Relaxed structures from a DFT study of these cases:
- a 2-atom Sb cluster on Si(111), with one CH3 on each top Si atom
- a single Sb adatom on Si(111), with one CH3 on each top Si atom
- a 3-atom Sb cluster on Si(111), with one CH3 on each top Si atom
- a 4-atom Sb cluster on Si(111), with one CH3 on each top Si atom
- a 5-atom Sb cluster on Si(111), with one CH3 on each top Si atom
- a 6-atom Sb cluster on Si(111), with one CH3 on each top Si atom

They can include metastable forms and reference structures, such as a clean host or a free molecule. Learned potentials proposed many of the starting structures, and made any amorphous part.

A slab (C9H36Sb2Si54), relaxed in rev-vdW-DF2 with the first 27 atoms held:
101
Lattice="11.531 0 0 -5.7655 9.9861 0 0 0 29.4" pbc="T T F"
H 1.919 1.111 2
H 5.762 1.111 2
H 9.606 1.111 2
H -0.003 4.44 2
H 3.841 4.44 2
H 7.684 4.44 2
H -1.925 7.769 2
H 1.919 7.769 2
H 5.762 7.769 2
Si 1.919 1.111 3.496
Si 5.762 1.111 3.496
Si 9.606 1.111 3.496
Si -0.003 4.44 3.496
Si 3.841 4.44 3.496
Si 7.684 4.44 3.496
Si -1.925 7.769 3.496
Si 1.919 7.769 3.496
Si 5.762 7.769 3.496
Si 3.841 0.002 4.28
Si 7.684 0.002 4.28
Si 11.528 0.002 4.28
Si 1.919 3.33 4.28
Si 5.762 3.33 4.28
Si 9.606 3.33 4.28
Si -0.003 6.659 4.28
Si 3.841 6.659 4.28
Si 7.684 6.659 4.28
Si 3.84 0.003 6.636
Si 7.684 0.002 6.636
Si 11.528 0.002 6.636
Si 1.92 3.33 6.636
Si 5.761 3.33 6.636
Si 9.606 3.331 6.636
Si -0.003 6.659 6.636
Si 3.84 6.659 6.636
Si 7.684 6.659 6.636
Si -0.002 2.221 7.427
Si 3.841 2.221 7.432
Si 7.683 2.221 7.427
Si -1.925 5.55 7.429
Si 1.919 5.549 7.428
Si 5.762 5.549 7.428
Si -3.846 8.879 7.428
Si -0.004 8.879 7.428
Si 3.84 8.878 7.426
Si -0.001 2.223 9.783
Si 3.841 2.222 9.79
Si 7.683 2.223 9.783
Si 1.919 5.55 9.784
Si 5.763 5.55 9.785
Si -1.925 5.55 9.787
Si -3.845 8.88 9.785
Si -0.004 8.88 9.785
Si 3.841 8.879 9.781
Si 1.918 1.112 10.583
Si 5.763 1.112 10.583
Si 9.606 1.113 10.57
Si -0.003 4.441 10.581
Si 3.841 4.442 10.583
Si 7.684 4.441 10.581
Si -1.925 7.769 10.582
Si 1.918 7.769 10.574
Si 5.764 7.77 10.574
C 1.914 1.109 12.499
C 5.767 1.11 12.499
C 9.606 1.111 12.485
C -0.004 4.438 12.498
C 3.839 4.445 12.5
C 7.682 4.44 12.497
C -1.927 7.769 12.498
C 1.918 7.767 12.49
C 5.756 7.767 12.489
H 2.546 0.3 12.893
H 6.404 0.304 12.892
H 10.234 0.297 12.877
H 0.896 0.963 12.89
H 4.752 0.962 12.894
H 8.589 0.97 12.878
H 2.296 2.06 12.896
H 6.148 2.063 12.893
H 9.995 2.06 12.883
H 0.626 3.628 12.891
H 4.468 3.636 12.895
H 8.313 3.63 12.891
H -1.021 4.296 12.89
H 2.821 4.304 12.892
H 6.665 4.297 12.889
H 0.382 5.389 12.893
H 4.224 5.397 12.893
H 8.067 5.391 12.892
H -1.298 6.958 12.892
H 2.548 6.954 12.878
H 6.381 6.955 12.888
H -2.944 7.629 12.89
H 0.902 7.626 12.887
H 4.735 7.627 12.871
H -1.54 8.719 12.893
H 2.307 8.715 12.888
H 6.137 8.716 12.893
Sb 3.829 7.743 16.101
Sb 9.608 0.249 16.308

A slab (C9H36Sb2Si54), relaxed in PBEsol with the first 27 atoms held:
101
Lattice="11.531 0 0 -5.7655 9.9861 0 0 0 29.4" pbc="T T F"
H 1.919 1.111 2
H 5.762 1.111 2
H 9.606 1.111 2
H -0.003 4.44 2
H 3.841 4.44 2
H 7.684 4.44 2
H -1.925 7.769 2
H 1.919 7.769 2
H 5.762 7.769 2
Si 1.919 1.111 3.496
Si 5.762 1.111 3.496
Si 9.606 1.111 3.496
Si -0.003 4.44 3.496
Si 3.841 4.44 3.496
Si 7.684 4.44 3.496
Si -1.925 7.769 3.496
Si 1.919 7.769 3.496
Si 5.762 7.769 3.496
Si 3.841 0.002 4.28
Si 7.684 0.002 4.28
Si 11.528 0.002 4.28
Si 1.919 3.33 4.28
Si 5.762 3.33 4.28
Si 9.606 3.33 4.28
Si -0.003 6.659 4.28
Si 3.841 6.659 4.28
Si 7.684 6.659 4.28
Si 3.84 0.002 6.625
Si 7.684 0.002 6.625
Si 11.528 0.002 6.625
Si 1.919 3.33 6.625
Si 5.762 3.33 6.625
Si 9.606 3.33 6.625
Si -0.003 6.659 6.625
Si 3.841 6.659 6.625
Si 7.684 6.659 6.625
Si -0.003 2.221 7.405
Si 3.84 2.22 7.405
Si 7.684 2.221 7.406
Si -1.925 5.55 7.405
Si 1.919 5.55 7.405
Si 5.763 5.55 7.405
Si -3.847 8.878 7.407
Si -0.003 8.879 7.405
Si 3.841 8.879 7.405
Si -0.003 2.22 9.752
Si 3.841 2.22 9.752
Si 7.684 2.221 9.753
Si -1.925 5.55 9.752
Si 1.919 5.55 9.751
Si 5.763 5.55 9.752
Si -3.847 8.878 9.754
Si -0.004 8.879 9.752
Si 3.841 8.879 9.752
Si 1.919 1.112 10.541
Si 5.762 1.112 10.54
Si 9.606 1.112 10.54
Si -0.003 4.44 10.538
Si 3.842 4.44 10.537
Si 7.684 4.44 10.541
Si -1.924 7.769 10.541
Si 1.918 7.77 10.538
Si 5.762 7.769 10.541
C 1.917 1.113 12.447
C 5.762 1.111 12.445
C 9.606 1.113 12.445
C -0.002 4.445 12.444
C 3.838 4.437 12.442
C 7.683 4.442 12.446
C -1.923 7.769 12.447
C 1.919 7.769 12.443
C 5.76 7.768 12.446
H 2.566 0.316 12.841
H 6.423 0.323 12.838
H 10.271 0.328 12.839
H 0.901 0.95 12.838
H 4.748 0.934 12.838
H 8.593 0.932 12.838
H 2.283 2.075 12.84
H 6.115 2.078 12.838
H 9.955 2.082 12.837
H 0.648 3.648 12.84
H 4.497 3.647 12.838
H 8.334 3.646 12.841
H -1.016 4.289 12.843
H 2.822 4.258 12.831
H 6.667 4.277 12.837
H 0.37 5.409 12.829
H 4.186 5.403 12.84
H 8.047 5.405 12.838
H -1.268 6.975 12.84
H 2.568 6.969 12.835
H 6.416 6.975 12.839
H -2.938 7.599 12.839
H 0.903 7.605 12.837
H 4.744 7.595 12.837
H -1.563 8.733 12.838
H 2.287 8.729 12.839
H 6.117 8.732 12.84
Sb 1.772 5.493 15.868
Sb 0.722 5.068 18.076

A slab (C9H36Sb2Si54), relaxed in rev-vdW-DF2 with the first 27 atoms held:
101
Lattice="11.531 0 0 -5.7655 9.9861 0 0 0 29.4" pbc="T T F"
H 1.919 1.111 2
H 5.762 1.111 2
H 9.606 1.111 2
H -0.003 4.44 2
H 3.841 4.44 2
H 7.684 4.44 2
H -1.925 7.769 2
H 1.919 7.769 2
H 5.762 7.769 2
Si 1.919 1.111 3.496
Si 5.762 1.111 3.496
Si 9.606 1.111 3.496
Si -0.003 4.44 3.496
Si 3.841 4.44 3.496
Si 7.684 4.44 3.496
Si -1.925 7.769 3.496
Si 1.919 7.769 3.496
Si 5.762 7.769 3.496
Si 3.841 0.002 4.28
Si 7.684 0.002 4.28
Si 11.528 0.002 4.28
Si 1.919 3.33 4.28
Si 5.762 3.33 4.28
Si 9.606 3.33 4.28
Si -0.003 6.659 4.28
Si 3.841 6.659 4.28
Si 7.684 6.659 4.28
Si 3.84 0.001 6.636
Si 7.684 0.002 6.636
Si 11.529 0.002 6.636
Si 1.919 3.33 6.636
Si 5.763 3.33 6.636
Si 9.606 3.33 6.636
Si -0.003 6.659 6.636
Si 3.841 6.659 6.636
Si 7.684 6.66 6.636
Si -0.003 2.22 7.428
Si 3.841 2.22 7.428
Si 7.684 2.221 7.429
Si -1.925 5.55 7.427
Si 1.919 5.55 7.427
Si 5.763 5.55 7.428
Si -3.846 8.878 7.43
Si -0.003 8.878 7.428
Si 3.841 8.879 7.428
Si -0.003 2.219 9.784
Si 3.841 2.22 9.784
Si 7.684 2.221 9.786
Si 1.919 5.549 9.783
Si -1.926 5.55 9.784
Si 5.764 5.55 9.784
Si -3.846 8.878 9.788
Si -0.004 8.879 9.784
Si 3.842 8.879 9.784
Si 1.919 1.112 10.582
Si 5.763 1.111 10.58
Si 9.606 1.111 10.58
Si -0.004 4.439 10.574
Si 3.842 4.439 10.574
Si 7.685 4.44 10.581
Si -1.924 7.768 10.582
Si 1.919 7.77 10.575
Si 5.762 7.768 10.581
C 1.919 1.114 12.498
C 5.762 1.111 12.496
C 9.607 1.113 12.496
C -0.004 4.444 12.49
C 3.839 4.436 12.489
C 7.684 4.442 12.497
C -1.921 7.767 12.498
C 1.921 7.77 12.49
C 5.759 7.766 12.497
H 2.553 0.309 12.893
H 6.407 0.312 12.889
H 10.255 0.318 12.89
H 0.902 0.968 12.891
H 4.748 0.952 12.889
H 8.594 0.951 12.89
H 2.299 2.068 12.891
H 6.132 2.068 12.889
H 9.973 2.073 12.888
H 0.632 3.639 12.886
H 4.484 3.638 12.885
H 8.32 3.637 12.891
H -1.018 4.302 12.889
H 2.824 4.272 12.877
H 6.668 4.294 12.889
H 0.38 5.4 12.874
H 4.202 5.394 12.888
H 8.063 5.396 12.889
H -1.281 6.965 12.891
H 2.557 6.964 12.881
H 6.4 6.965 12.891
H -2.936 7.614 12.892
H 0.905 7.621 12.885
H 4.744 7.611 12.889
H -1.546 8.722 12.891
H 2.301 8.723 12.886
H 6.131 8.722 12.892
Sb 1.784 5.496 15.954
Sb 0.666 5.044 18.148

A slab (C9H36Sb3Si54, net moment 1 μB), relaxed in r2SCAN+rVV10 with the first 27 atoms held:
102
Lattice="11.531 0 0 -5.7655 9.9861 0 0 0 29.4" pbc="T T F"
H 1.919 1.111 2
H 5.762 1.111 2
H 9.606 1.111 2
H -0.003 4.44 2
H 3.841 4.44 2
H 7.684 4.44 2
H -1.925 7.769 2
H 1.919 7.769 2
H 5.762 7.769 2
Si 1.919 1.111 3.496
Si 5.762 1.111 3.496
Si 9.606 1.111 3.496
Si -0.003 4.44 3.496
Si 3.841 4.44 3.496
Si 7.684 4.44 3.496
Si -1.925 7.769 3.496
Si 1.919 7.769 3.496
Si 5.762 7.769 3.496
Si 3.841 0.002 4.28
Si 7.684 0.002 4.28
Si 11.528 0.002 4.28
Si 1.919 3.33 4.28
Si 5.762 3.33 4.28
Si 9.606 3.33 4.28
Si -0.003 6.659 4.28
Si 3.841 6.659 4.28
Si 7.684 6.659 4.28
Si 3.837 0.004 6.633
Si 7.682 0.004 6.633
Si 11.525 0.003 6.632
Si 1.916 3.332 6.633
Si 5.759 3.332 6.634
Si 9.602 3.331 6.633
Si -0.006 6.661 6.633
Si 3.838 6.662 6.633
Si 7.68 6.661 6.633
Si -0.008 2.223 7.423
Si 3.835 2.224 7.426
Si 7.678 2.224 7.426
Si -1.932 5.552 7.421
Si 1.914 5.553 7.422
Si 5.756 5.553 7.426
Si -3.853 8.882 7.424
Si -0.008 8.882 7.422
Si 3.836 8.882 7.426
Si -0.009 2.224 9.776
Si 3.835 2.228 9.781
Si 7.678 2.227 9.78
Si -1.934 5.555 9.772
Si 1.914 5.556 9.774
Si 5.755 5.556 9.78
Si -3.855 8.886 9.777
Si -0.007 8.886 9.774
Si 3.836 8.885 9.78
Si 1.911 1.119 10.576
Si 5.754 1.117 10.576
Si 9.597 1.119 10.577
Si -0.013 4.446 10.56
Si 3.83 4.447 10.577
Si 7.675 4.447 10.573
Si -1.933 7.777 10.562
Si 1.911 7.776 10.571
Si 5.755 7.775 10.576
C 1.905 1.116 12.482
C 5.748 1.109 12.482
C 9.592 1.12 12.482
C -0.018 4.447 12.464
C 3.818 4.447 12.484
C 7.671 4.447 12.479
C -1.927 7.771 12.469
C 1.901 7.771 12.476
C 5.75 7.773 12.482
H 0.386 5.386 12.85
H -1.325 6.943 12.847
H 2.517 0.301 12.873
H 6.364 0.296 12.871
H 10.212 0.312 12.876
H 0.893 0.993 12.872
H 4.736 0.982 12.87
H 8.581 0.987 12.871
H 6.143 2.047 12.878
H 2.303 2.053 12.875
H 9.98 2.062 12.875
H 0.591 3.633 12.862
H 4.422 3.628 12.879
H 8.287 3.636 12.872
H -1.031 4.334 12.858
H 2.803 4.332 12.869
H 6.66 4.322 12.871
H 4.221 5.381 12.878
H 8.069 5.386 12.872
H 2.502 6.951 12.873
H 6.373 6.966 12.873
H 4.74 7.637 12.871
H -2.936 7.662 12.873
H 0.886 7.651 12.86
H -1.507 8.702 12.857
H 2.302 8.705 12.875
H 6.136 8.716 12.874
Sb -0.581 7.523 16.039
Sb -1.766 5.083 16.079
Sb 1.079 5.404 16.052

A slab (C9H36Sb3Si54, net moment 1 μB), relaxed in r2SCAN+rVV10 with the first 27 atoms held:
102
Lattice="11.531 0 0 -5.7655 9.9861 0 0 0 29.4" pbc="T T F"
H 1.919 1.111 2
H 5.762 1.111 2
H 9.606 1.111 2
H -0.003 4.44 2
H 3.841 4.44 2
H 7.684 4.44 2
H -1.925 7.769 2
H 1.919 7.769 2
H 5.762 7.769 2
Si 1.919 1.111 3.496
Si 5.762 1.111 3.496
Si 9.606 1.111 3.496
Si -0.003 4.44 3.496
Si 3.841 4.44 3.496
Si 7.684 4.44 3.496
Si -1.925 7.769 3.496
Si 1.919 7.769 3.496
Si 5.762 7.769 3.496
Si 3.841 0.002 4.28
Si 7.684 0.002 4.28
Si 11.528 0.002 4.28
Si 1.919 3.33 4.28
Si 5.762 3.33 4.28
Si 9.606 3.33 4.28
Si -0.003 6.659 4.28
Si 3.841 6.659 4.28
Si 7.684 6.659 4.28
Si 3.838 0.003 6.633
Si 7.682 0.003 6.632
Si 11.525 0.003 6.632
Si 1.917 3.332 6.632
Si 5.759 3.332 6.632
Si 9.604 3.332 6.632
Si -0.005 6.661 6.632
Si 3.838 6.66 6.631
Si 7.682 6.661 6.632
Si -0.007 2.224 7.423
Si 3.836 2.223 7.426
Si 7.679 2.224 7.423
Si -1.93 5.552 7.424
Si 1.914 5.552 7.425
Si 5.757 5.553 7.424
Si -3.852 8.881 7.425
Si -0.007 8.882 7.425
Si 3.836 8.88 7.425
Si -0.007 2.226 9.775
Si 3.836 2.226 9.779
Si 7.679 2.225 9.775
Si -1.929 5.555 9.776
Si 1.914 5.555 9.777
Si 5.756 5.555 9.776
Si -3.852 8.884 9.777
Si -0.006 8.885 9.777
Si 3.836 8.881 9.777
Si 1.911 1.118 10.575
Si 5.756 1.118 10.576
Si 9.6 1.116 10.567
Si -0.01 4.445 10.572
Si 3.833 4.446 10.575
Si 7.675 4.446 10.567
Si -1.932 7.776 10.569
Si 1.911 7.774 10.575
Si 5.756 7.774 10.575
C 1.904 1.116 12.481
C 5.756 1.116 12.482
C 9.595 1.122 12.472
C -0.017 4.441 12.477
C 3.828 4.444 12.48
C 7.667 4.447 12.472
C -1.931 7.771 12.474
C 1.907 7.773 12.482
C 5.753 7.774 12.481
H 2.515 0.3 12.872
H 6.377 0.307 12.87
H 10.212 0.315 12.871
H 0.891 0.995 12.868
H 4.746 0.984 12.874
H 8.584 0.999 12.863
H 2.303 2.053 12.872
H 6.148 2.057 12.873
H 9.989 2.066 12.854
H 0.588 3.622 12.871
H 4.446 3.633 12.87
H 8.286 3.638 12.866
H -1.031 4.322 12.865
H 2.817 4.313 12.868
H 6.657 4.32 12.864
H 0.383 5.376 12.873
H 4.221 5.384 12.872
H 8.062 5.388 12.86
H -1.305 6.963 12.856
H 2.52 6.959 12.872
H 6.379 6.97 12.873
H -2.939 7.629 12.868
H 0.894 7.648 12.87
H 4.743 7.635 12.87
H -1.544 8.712 12.87
H 2.304 8.711 12.872
H 6.135 8.719 12.87
Sb -2.009 5.635 15.911
Sb 9.151 2.799 16.028
Sb 8.704 4.404 18.167

A slab (C9H36Sb3Si54, net moment 1 μB), relaxed in r2SCAN+rVV10 with the first 27 atoms held:
102
Lattice="11.531 0 0 -5.7655 9.9861 0 0 0 29.4" pbc="T T F"
H 1.919 1.111 2
H 5.762 1.111 2
H 9.606 1.111 2
H -0.003 4.44 2
H 3.841 4.44 2
H 7.684 4.44 2
H -1.925 7.769 2
H 1.919 7.769 2
H 5.762 7.769 2
Si 1.919 1.111 3.496
Si 5.762 1.111 3.496
Si 9.606 1.111 3.496
Si -0.003 4.44 3.496
Si 3.841 4.44 3.496
Si 7.684 4.44 3.496
Si -1.925 7.769 3.496
Si 1.919 7.769 3.496
Si 5.762 7.769 3.496
Si 3.841 0.002 4.28
Si 7.684 0.002 4.28
Si 11.528 0.002 4.28
Si 1.919 3.33 4.28
Si 5.762 3.33 4.28
Si 9.606 3.33 4.28
Si -0.003 6.659 4.28
Si 3.841 6.659 4.28
Si 7.684 6.659 4.28
Si 3.838 0.003 6.631
Si 7.681 0.004 6.632
Si 11.525 0.003 6.632
Si 1.916 3.331 6.632
Si 5.76 3.332 6.632
Si 9.603 3.332 6.633
Si -0.007 6.661 6.632
Si 3.838 6.661 6.632
Si 7.682 6.661 6.632
Si -0.008 2.224 7.425
Si 3.836 2.223 7.425
Si 7.679 2.224 7.426
Si -1.93 5.552 7.426
Si 1.913 5.552 7.423
Si 5.758 5.552 7.423
Si -3.851 8.881 7.424
Si -0.008 8.881 7.425
Si 3.835 8.881 7.424
Si -0.008 2.226 9.777
Si 3.836 2.223 9.777
Si 7.678 2.227 9.778
Si -1.93 5.555 9.779
Si 1.913 5.553 9.774
Si 5.758 5.555 9.775
Si -3.85 8.884 9.775
Si -0.008 8.883 9.777
Si 3.836 8.883 9.776
Si 1.911 1.117 10.575
Si 5.756 1.117 10.576
Si 9.598 1.118 10.57
Si -0.011 4.446 10.575
Si 3.832 4.444 10.567
Si 7.675 4.447 10.576
Si -1.932 7.775 10.575
Si 1.911 7.773 10.569
Si 5.757 7.776 10.568
C 1.91 1.114 12.481
C 5.752 1.118 12.482
C 9.598 1.113 12.475
C -0.014 4.442 12.48
C 7.667 4.448 12.482
C 3.827 4.452 12.472
C -1.938 7.772 12.481
C 1.903 7.774 12.474
C 5.75 7.774 12.473
H 2.528 0.303 12.868
H 6.374 0.311 12.873
H 10.224 0.305 12.858
H 0.9 0.984 12.873
H 4.742 0.984 12.871
H 8.59 0.971 12.868
H 2.304 2.054 12.871
H 6.14 2.061 12.87
H 9.984 2.054 12.871
H 0.598 3.627 12.869
H 4.442 3.644 12.871
H 8.279 3.635 12.875
H -1.026 4.318 12.869
H 2.815 4.333 12.864
H 6.654 4.326 12.87
H 0.385 5.379 12.873
H 4.224 5.396 12.85
H 8.064 5.387 12.873
H -1.333 6.951 12.87
H 2.533 6.977 12.873
H 6.363 6.96 12.867
H 0.894 7.634 12.865
H 4.737 7.646 12.859
H -2.951 7.657 12.869
H -1.531 8.705 12.873
H 2.283 8.722 12.86
H 6.142 8.713 12.869
Sb 3.699 8.949 15.928
Sb 4.362 6.166 16.031
Sb 4.313 7.724 18.251

A slab (C9H36Sb3Si54, net moment 1 μB), relaxed in r2SCAN+rVV10 with the first 27 atoms held:
102
Lattice="11.531 0 0 -5.7655 9.9861 0 0 0 29.4" pbc="T T F"
H 1.919 1.111 2
H 5.762 1.111 2
H 9.606 1.111 2
H -0.003 4.44 2
H 3.841 4.44 2
H 7.684 4.44 2
H -1.925 7.769 2
H 1.919 7.769 2
H 5.762 7.769 2
Si 1.919 1.111 3.496
Si 5.762 1.111 3.496
Si 9.606 1.111 3.496
Si -0.003 4.44 3.496
Si 3.841 4.44 3.496
Si 7.684 4.44 3.496
Si -1.925 7.769 3.496
Si 1.919 7.769 3.496
Si 5.762 7.769 3.496
Si 3.841 0.002 4.28
Si 7.684 0.002 4.28
Si 11.528 0.002 4.28
Si 1.919 3.33 4.28
Si 5.762 3.33 4.28
Si 9.606 3.33 4.28
Si -0.003 6.659 4.28
Si 3.841 6.659 4.28
Si 7.684 6.659 4.28
Si 3.84 0.003 6.629
Si 7.682 0.003 6.628
Si 11.527 0.002 6.628
Si 1.919 3.331 6.628
Si 5.76 3.332 6.628
Si 9.605 3.332 6.628
Si -0.004 6.66 6.629
Si 3.839 6.658 6.628
Si 7.683 6.66 6.629
Si -0.003 2.222 7.408
Si 3.84 2.221 7.415
Si 7.681 2.223 7.408
Si 1.918 5.549 7.413
Si -1.926 5.55 7.414
Si 5.761 5.55 7.413
Si -3.848 8.879 7.411
Si -0.005 8.879 7.413
Si 3.838 8.878 7.407
Si -0.001 2.224 9.755
Si 3.84 2.221 9.765
Si 7.679 2.224 9.756
Si 1.917 5.55 9.763
Si 5.761 5.548 9.763
Si -1.926 5.55 9.764
Si -3.846 8.88 9.761
Si -0.005 8.879 9.763
Si 3.837 8.878 9.754
Si 9.605 1.115 10.528
Si 1.917 7.769 10.55
Si 5.761 7.77 10.54
Si 1.917 1.112 10.552
Si 5.763 1.111 10.553
Si -0.004 4.439 10.553
Si 3.839 4.441 10.554
Si 7.684 4.44 10.552
Si -1.926 7.769 10.553
C 9.601 1.117 12.431
C 5.75 7.782 12.449
C 1.907 1.116 12.458
C 5.768 1.111 12.459
C -0.005 4.435 12.46
C 3.84 4.443 12.461
C 7.686 4.442 12.46
C -1.932 7.774 12.46
C 1.917 7.769 12.456
H 8.994 0.298 12.822
H 6.777 0.957 12.848
H 10.613 1 12.825
H 1.494 2.05 12.843
H 9.196 2.051 12.826
H 7.269 5.373 12.848
H 1.306 6.954 12.849
H 5.143 6.963 12.84
H -2.342 8.71 12.846
H 1.516 8.706 12.848
H 5.331 8.72 12.82
H 1.301 0.299 12.852
H 5.133 0.315 12.852
H 2.917 1.007 12.857
H 5.399 2.06 12.851
H -0.607 3.612 12.851
H 3.237 3.622 12.854
H 7.089 3.618 12.854
H 1.007 4.325 12.852
H 4.853 4.332 12.852
H 8.699 4.34 12.851
H -0.417 5.367 12.852
H 3.43 5.376 12.851
H -2.538 6.956 12.851
H -0.921 7.663 12.855
H 2.928 7.651 12.851
H 6.759 7.68 12.853
Sb 8.495 0.017 15.977
Sb -0.392 1.116 15.998
Sb 4.929 8.435 16.052

A slab (C9H36Sb3Si54, net moment 1 μB), relaxed in r2SCAN+rVV10 with the first 27 atoms held:
102
Lattice="11.531 0 0 -5.7655 9.9861 0 0 0 29.4" pbc="T T F"
H 1.919 1.111 2
H 5.762 1.111 2
H 9.606 1.111 2
H -0.003 4.44 2
H 3.841 4.44 2
H 7.684 4.44 2
H -1.925 7.769 2
H 1.919 7.769 2
H 5.762 7.769 2
Si 1.919 1.111 3.496
Si 5.762 1.111 3.496
Si 9.606 1.111 3.496
Si -0.003 4.44 3.496
Si 3.841 4.44 3.496
Si 7.684 4.44 3.496
Si -1.925 7.769 3.496
Si 1.919 7.769 3.496
Si 5.762 7.769 3.496
Si 3.841 0.002 4.28
Si 7.684 0.002 4.28
Si 11.528 0.002 4.28
Si 1.919 3.33 4.28
Si 5.762 3.33 4.28
Si 9.606 3.33 4.28
Si -0.003 6.659 4.28
Si 3.841 6.659 4.28
Si 7.684 6.659 4.28
Si -0.003 0.003 6.628
Si 3.84 0.003 6.628
Si 7.683 0.003 6.628
Si 1.919 3.329 6.628
Si 5.762 3.33 6.629
Si 9.606 3.33 6.63
Si -0.004 6.659 6.629
Si 3.841 6.659 6.628
Si 7.684 6.659 6.629
Si -0.003 2.221 7.413
Si 3.84 2.22 7.415
Si 7.684 2.221 7.413
Si -1.925 5.549 7.414
Si 1.919 5.548 7.409
Si 5.762 5.549 7.411
Si -3.847 8.878 7.412
Si -0.005 8.879 7.409
Si 3.84 8.88 7.407
Si -0.003 2.222 9.764
Si 3.84 2.22 9.767
Si 7.683 2.221 9.764
Si -1.925 5.549 9.765
Si 1.918 5.546 9.758
Si 5.762 5.547 9.761
Si -3.845 8.879 9.762
Si -0.006 8.88 9.758
Si 3.84 8.88 9.755
Si 9.605 1.112 10.55
Si 1.917 7.767 10.534
Si 5.761 7.768 10.54
Si 1.917 1.111 10.555
Si 5.763 1.11 10.554
Si -0.003 4.441 10.554
Si 3.84 4.44 10.552
Si 7.684 4.44 10.554
Si -1.925 7.769 10.553
C 1.915 7.771 12.438
C 5.749 7.774 12.447
C 1.913 1.107 12.461
C 5.765 1.105 12.461
C 9.604 1.111 12.455
C 0.001 4.443 12.461
C 3.836 4.443 12.458
C 7.679 4.441 12.46
C -1.925 7.769 12.459
H 10.206 0.289 12.848
H 0.9 0.984 12.849
H 8.592 0.994 12.849
H 2.823 4.324 12.847
H 6.668 4.307 12.848
H 2.527 6.958 12.834
H -2.937 7.642 12.849
H 4.732 7.648 12.824
H 0.905 7.655 12.835
H 2.32 8.71 12.822
H 6.14 8.718 12.832
H 2.524 0.292 12.852
H 6.387 0.296 12.85
H 4.755 0.971 12.853
H 2.311 2.044 12.856
H 6.155 2.046 12.855
H 10.012 2.043 12.85
H 0.613 3.628 12.852
H 4.445 3.629 12.854
H 8.299 3.634 12.853
H -1.01 4.322 12.854
H 0.403 5.38 12.851
H 4.234 5.381 12.851
H 8.067 5.383 12.851
H -1.31 6.958 12.851
H 6.359 6.965 12.853
H -1.53 8.708 12.851
Sb 3.042 6.527 16.049
Sb 4.852 8.545 16.021
Sb 2.258 9.28 16.005

A slab (C9H36Sb3Si54, net moment 1 μB), relaxed in r2SCAN+rVV10 with the first 27 atoms held:
102
Lattice="11.531 0 0 -5.7655 9.9861 0 0 0 29.4" pbc="T T F"
H 1.919 1.111 2
H 5.762 1.111 2
H 9.606 1.111 2
H -0.003 4.44 2
H 3.841 4.44 2
H 7.684 4.44 2
H -1.925 7.769 2
H 1.919 7.769 2
H 5.762 7.769 2
Si 1.919 1.111 3.496
Si 5.762 1.111 3.496
Si 9.606 1.111 3.496
Si -0.003 4.44 3.496
Si 3.841 4.44 3.496
Si 7.684 4.44 3.496
Si -1.925 7.769 3.496
Si 1.919 7.769 3.496
Si 5.762 7.769 3.496
Si 3.841 0.002 4.28
Si 7.684 0.002 4.28
Si 11.528 0.002 4.28
Si 1.919 3.33 4.28
Si 5.762 3.33 4.28
Si 9.606 3.33 4.28
Si -0.003 6.659 4.28
Si 3.841 6.659 4.28
Si 7.684 6.659 4.28
Si 3.84 0.003 6.628
Si 7.683 0.003 6.628
Si 11.527 0.003 6.628
Si 1.918 3.331 6.628
Si 5.761 3.331 6.628
Si 9.605 3.331 6.628
Si -0.004 6.66 6.628
Si 3.84 6.659 6.628
Si 7.683 6.659 6.628
Si -0.004 2.222 7.411
Si 3.84 2.222 7.414
Si 7.683 2.222 7.412
Si 1.918 5.549 7.411
Si 5.761 5.55 7.412
Si -1.926 5.55 7.413
Si -3.847 8.879 7.411
Si -0.005 8.879 7.411
Si 3.84 8.879 7.409
Si -0.005 2.222 9.76
Si 3.839 2.223 9.764
Si 7.681 2.223 9.761
Si 1.917 5.549 9.76
Si 5.761 5.549 9.761
Si -1.926 5.551 9.763
Si -3.847 8.88 9.76
Si -0.007 8.88 9.76
Si 3.839 8.879 9.757
Si 1.917 1.113 10.549
Si 9.603 1.112 10.545
Si 1.916 7.77 10.541
Si 5.762 7.769 10.544
Si 5.761 1.112 10.552
Si -0.004 4.44 10.552
Si 3.839 4.443 10.553
Si 7.683 4.441 10.552
Si -1.927 7.77 10.552
C 1.928 7.773 12.447
C 1.912 1.111 12.456
C 5.763 1.111 12.458
C 9.61 1.116 12.451
C -0.002 4.442 12.459
C 3.839 4.448 12.461
C 7.681 4.444 12.458
C -1.927 7.773 12.458
C 5.762 7.775 12.451
H 1.307 0.288 12.843
H 5.158 0.292 12.849
H 6.776 0.997 12.849
H 10.627 1.011 12.833
H 1.499 2.042 12.848
H 5.356 2.046 12.849
H 9.2 2.048 12.843
H 1.011 4.331 12.849
H -0.41 5.377 12.847
H 3.436 5.386 12.849
H 7.274 5.379 12.846
H 5.162 6.954 12.848
H -0.914 7.662 12.85
H 2.947 7.657 12.822
H 6.774 7.675 12.848
H -2.335 8.707 12.847
H 1.533 8.71 12.843
H 5.344 8.708 12.835
H 9.018 0.292 12.854
H 2.923 0.999 12.853
H -0.606 3.623 12.853
H 3.231 3.632 12.855
H 7.076 3.625 12.851
H 4.852 4.333 12.853
H 8.694 4.331 12.85
H -2.531 6.953 12.851
H 1.327 6.956 12.85
Sb 11.302 0.006 15.937
Sb 3.665 7.829 15.983
Sb 5.263 8.388 18.095
